Relaxed crystal structures

BaCaTc2O6 (Pmc21), relaxed in r2SCAN:
{"group": "Pmc2_1", "cell": {"a": 7.938, "b": 5.6, "c": 5.613}, "sites": [["Ca", "2a", 0, 0.7476, 0.04], ["Ba", "2b", 0.5, 0.7526, 0.9939], ["Tc", "4c", 0.2422, 0.7522, 0.505], ["O", "2a", 0, 0.8199, 0.4871], ["O", "2b", 0.5, 0.7169, 0.5052], ["O", "4c", 0.2071, 0.4751, 0.2792], ["O", "4c", 0.261, 0.024, 0.731]]}

BaCo2O4 (Ama2), relaxed in r2SCAN:
{"group": "Ama2", "cell": {"a": 8.76, "b": 8.766, "c": 5.567}, "sites": [["Ba", "4b", 0.25, 0.9854, 0.07], ["Co", "8c", 0.0511, 0.3328, 0.069], ["O", "4b", 0.25, 0.3155, 0.1727], ["O", "4a", 0, 0, 0.3866], ["O", "8c", 0.0453, 0.1728, 0.8562]]}

BaPbTc2O6 (Pmc21), relaxed in r2SCAN:
{"group": "Pmc2_1", "cell": {"a": 8.02, "b": 5.669, "c": 5.68}, "sites": [["Pb", "2a", 0, 0.7534, 0.04], ["Ba", "2b", 0.5, 0.7503, 1.0106], ["Tc", "4c", 0.2484, 0.7496, 0.5118], ["O", "2a", 0, 0.7564, 0.4979], ["O", "2b", 0.5, 0.7472, 0.5127], ["O", "4c", 0.2447, 0.5014, 0.2586], ["O", "4c", 0.2479, 0.0022, 0.7578]]}

Ba2Co2O5 (Cc), relaxed in r2SCAN:
{"group": "Ia", "cell": {"a": 15.692, "b": 5.831, "c": 5.747, "beta": 89.81}, "sites": [["Ba", "4a", 0.11, -0.0102, 0.5], ["Ba", "4a", 0.3699, -0.0008, 0.5005], ["Co", "4a", -0.0083, 0.0177, 0.0092], ["Co", "4a", 0.2393, 0.958, 0.9996], ["O", "4a", 0.9832, 0.2752, 0.2664], ["O", "4a", -0.0034, 0.783, 0.2112], ["O", "4a", 0.131, 0.059, 0.0013], ["O", "4a", 0.3481, 0.0496, -0.003], ["O", "4a", 0.2384, 0.7509, 0.7487]]}

BaCaTc2O6 (Cmcm), relaxed in r2SCAN:
{"group": "Cmcm", "cell": {"a": 7.949, "b": 7.916, "c": 7.93}, "sites": [["Ba", "4c", 0, 0.0069, 0.25], ["Ca", "4c", 0, 0.5128, 0.25], ["Tc", "8d", 0.25, 0.25, 0], ["O", "8e", 0.2339, 0, 0], ["O", "8f", 0, 0.2833, 0.0367], ["O", "8g", 0.2112, 0.735, 0.25]]}

BaCaTc2O6 (P-62c), relaxed in r2SCAN:
{"group": "P-62c", "cell": {"a": 5.67, "c": 9.423}, "sites": [["Ca", "2a", 0, 0, 0], ["Ba", "2c", "1/3", "2/3", 0.25], ["Tc", "4f", "1/3", "2/3", 0.6174], ["O", "6g", 0.4288, 0, 0], ["O", "6h", 0.8634, 0.6518, 0.25]]}
